Relaxed structures: Pm-3m ScAl3(110) on Pm-3m NiAl(110)

1 cell of ScAl3(110) on 2 of NiAl(110), with [001] along [1-10]; the film is strained by −0.9% and −0.9% in the plane and +0.8% along its normal. The learned potential PET-MAD placed the film on the substrate, for up to three pairs of terminations. DFT then relaxed up to 6 Å on each side of the interface, with the rest of the substrate held and the rest of the film rigid, and the same atoms of each slab alone.

The interface (24 Al, 12 Ni and 4 Sc atoms), relaxed in r2SCAN+rVV10:
40
Lattice="0 4.0408 0 -5.7145 0 0 0 0 35.84" pbc="T T F"
Al -4.286 0.004 6.898
Al -1.429 0.004 6.898
Ni -2.857 2.023 7.036
Ni 0 2.023 7.036
Al -4.287 2.02 8.958
Al -1.429 2.02 8.958
Ni -2.858 4.04 9.013
Ni -0.001 4.04 9.013
Al -4.286 0 10.99
Al -1.429 0 10.99
Ni -2.857 2.02 10.981
Ni 0 2.02 10.981
Ni -2.857 0 13.002
Ni 0 0 12.991
Al -4.282 2.02 13.025
Al -1.431 2.02 13.025
Al -4.303 4.039 15.008
Al -1.41 4.039 15.008
Ni -2.857 2.019 15.077
Ni 0.001 2.019 15.072
Ni -2.856 4.038 16.928
Al -4.285 2.018 17.097
Al -1.429 2.018 17.097
Ni -5.713 4.038 17.096
Al -4.188 4.038 18.954
Al -1.524 4.038 18.954
Al -2.856 2.017 20.238
Sc -5.713 2.017 20.251
Al -4.276 4.038 21.716
Al -1.435 4.038 21.716
Al -5.713 2.017 23.148
Sc -2.856 2.017 23.191
Al -4.277 4.037 24.649
Al -1.435 4.038 24.649
Sc 0 2.018 26.034
Al -2.855 2.019 26.11
Al -4.29 4.04 27.588
Al -1.416 4.039 27.589
Al -5.71 2.019 28.977
Sc -2.855 2.019 29.024

The strained slab of Pm-3m ScAl3(110) alone (12 Al and 4 Sc atoms), relaxed in r2SCAN+rVV10:
16
Lattice="0 4.0408 0 -5.7145 0 0 0 0 24" pbc="T T F"
Al -4.224 4.035 6.937
Al -1.478 4.035 6.938
Al -2.851 2.014 8.159
Sc -5.708 2.014 8.367
Al -4.257 4.035 9.755
Al -1.444 4.035 9.755
Al -5.707 2.014 11.209
Sc -2.85 2.014 11.232
Al -4.271 4.033 12.699
Al -1.429 4.035 12.699
Sc -5.708 2.015 14.084
Al -2.849 2.016 14.16
Al -4.285 4.036 15.638
Al -1.411 4.035 15.639
Al -5.704 2.015 17.027
Sc -2.85 2.016 17.074

The interface (24 Al, 12 Ni and 4 Sc atoms), relaxed in r2SCAN+rVV10:
40
Lattice="0 4.0408 0 -5.7145 0 0 0 0 35.84" pbc="T T F"
Al -4.286 0.004 6.731
Al -1.429 0.004 6.731
Ni -2.857 2.023 6.869
Ni 0 2.023 6.869
Al -4.287 2.02 8.791
Al -1.429 2.02 8.791
Ni -2.858 4.04 8.846
Ni -0.001 4.04 8.846
Al -4.286 0 10.823
Al -1.429 0 10.823
Ni -2.857 2.02 10.814
Ni 0 2.02 10.814
Ni -5.713 0.001 12.836
Ni -2.858 0.002 12.836
Al -1.428 2.022 12.845
Al -4.285 2.022 12.856
Al -1.428 0.003 14.848
Al -4.285 0.003 14.866
Ni -2.844 2.023 14.893
Ni -0.011 2.023 14.892
Ni -2.841 0.004 16.867
Ni -0.015 0.004 16.865
Al -4.282 2.024 16.893
Al -1.425 2.024 16.956
Al -1.449 0.004 18.998
Sc -4.309 0.004 19.154
Al -2.881 2.025 20.528
Al -0.026 2.025 20.526
Sc -1.453 0.004 21.944
Al -4.31 0.005 22.011
Al -2.889 2.025 23.408
Al -0.017 2.025 23.407
Sc -4.311 0.004 24.896
Al -1.452 0.005 24.886
Al -2.898 2.025 26.361
Al -0.008 2.025 26.36
Sc -1.454 0.005 27.746
Al -4.311 0.005 27.971
Al -5.68 2.027 29.197
Al -2.942 2.028 29.195

The strained slab of Pm-3m ScAl3(110) alone (12 Al and 4 Sc atoms), relaxed in r2SCAN+rVV10:
16
Lattice="0 4.0408 0 -5.7145 0 0 0 0 24" pbc="T T F"
Sc -4.306 0.007 6.947
Al -1.448 0.007 6.963
Al -2.873 2.027 8.364
Al -0.024 2.027 8.364
Al -4.305 0.007 9.849
Sc -1.448 0.007 9.897
Al -2.891 2.027 11.285
Al -0.005 2.027 11.284
Sc -4.306 0.006 12.773
Al -1.447 0.007 12.762
Al -2.893 2.027 14.238
Al -0.003 2.027 14.237
Sc -1.449 0.006 15.623
Al -4.306 0.007 15.847
Al -5.675 2.028 17.074
Al -2.937 2.03 17.071
